Relaxed point defects in MoLiN2 (R3m)

Each is one defect in a periodic cell, named by the atoms that it adds and removes. Nearby atoms may have rearranged, and its site needn't be the most stable one. Unless it was free, the lattice is the bulk crystal's, which may come from another functional.

One N vacancy (Li25Mo25N49), relaxed in r2SCAN:
99
Lattice="-7.2277 -4.1729 5.3143 0 8.3458 5.3143 -7.2277 4.1729 -5.3143" pbc="T T T"
N -8.672 3.339 -4.081
N -5.783 3.339 -4.081
N -7.228 5.841 -4.081
Li -7.228 2.346 -2.881
Li -8.81 5.086 -2.881
Li -5.646 5.086 -2.881
Li -10.135 2.495 -2.795
Li -4.321 2.495 -2.795
Li -7.228 7.529 -2.795
N -11.548 1.678 -1.23
N -8.651 1.664 -1.246
N -5.804 1.664 -1.246
N -2.907 1.678 -1.23
N -10.112 4.195 -1.246
N -4.343 4.195 -1.246
N -8.689 6.66 -1.246
N -5.766 6.66 -1.246
N -7.228 9.162 -1.23
N -7.228 4.173 -0.093
Mo -7.228 2.292 -0.023
Mo -10.118 2.504 -0.021
Mo -4.337 2.504 -0.021
Mo -8.857 5.113 -0.023
Mo -5.599 5.113 -0.023
Mo -7.228 7.511 -0.021
N -10.12 -0.835 1.223
N -7.228 -0.825 1.226
N -4.335 -0.835 1.223
N -11.532 1.688 1.207
N -8.655 1.681 1.225
N -5.8 1.681 1.225
N -2.924 1.688 1.207
N -13.011 4.172 1.223
N -10.099 4.182 1.225
N -4.356 4.182 1.225
N -1.444 4.172 1.223
N -11.556 6.672 1.226
N -8.672 6.655 1.225
N -5.784 6.655 1.225
N -2.899 6.672 1.226
N -7.228 9.143 1.207
N -10.118 9.182 1.223
N -4.337 9.182 1.223
Li -8.674 -1.673 2.555
Li -5.781 -1.673 2.555
Li -10.113 0.804 2.56
Li -7.228 0.82 2.587
Li -4.343 0.804 2.56
Li -11.587 3.359 2.56
Li -2.868 3.359 2.56
Li -13.014 5.843 2.555
Li -10.131 5.849 2.587
Li -4.324 5.849 2.587
Li -1.442 5.843 2.555
Li -11.567 8.349 2.555
Li -2.888 8.349 2.555
Li -8.702 8.356 2.56
Li -5.753 8.356 2.56
Li -8.849 3.237 2.673
Li -5.606 3.237 2.673
Li -7.228 6.045 2.673
N -7.228 -2.504 4.094
N -8.668 0.005 4.082
N -5.787 0.005 4.082
N -10.118 2.504 4.084
N -7.228 2.523 4.076
N -4.338 2.504 4.084
N -11.557 5.009 4.082
N -8.657 4.998 4.076
N -5.799 4.998 4.076
N -2.898 5.009 4.082
N -13.01 7.511 4.094
N -10.117 7.504 4.082
N -7.228 7.51 4.084
N -4.339 7.504 4.082
N -1.445 7.511 4.094
Mo -8.669 -1.665 5.294
Mo -5.786 -1.665 5.294
Mo -7.228 0.846 5.304
Mo -10.048 0.855 5.313
Mo -4.407 0.855 5.313
Mo -8.656 3.348 5.315
Mo -5.799 3.348 5.315
Mo -11.511 3.389 5.313
Mo -2.944 3.389 5.313
Mo -13.004 5.844 5.294
Mo -10.109 5.836 5.304
Mo -7.228 5.823 5.315
Mo -4.346 5.836 5.304
Mo -1.451 5.844 5.294
Mo -11.563 8.34 5.294
Mo -8.691 8.274 5.313
Mo -5.764 8.274 5.313
Mo -2.892 8.34 5.294
N -7.228 2.505 6.534
N -8.672 5.007 6.534
N -5.783 5.007 6.534
Li -7.228 4.173 7.871
Mo -7.228 4.173 10.619
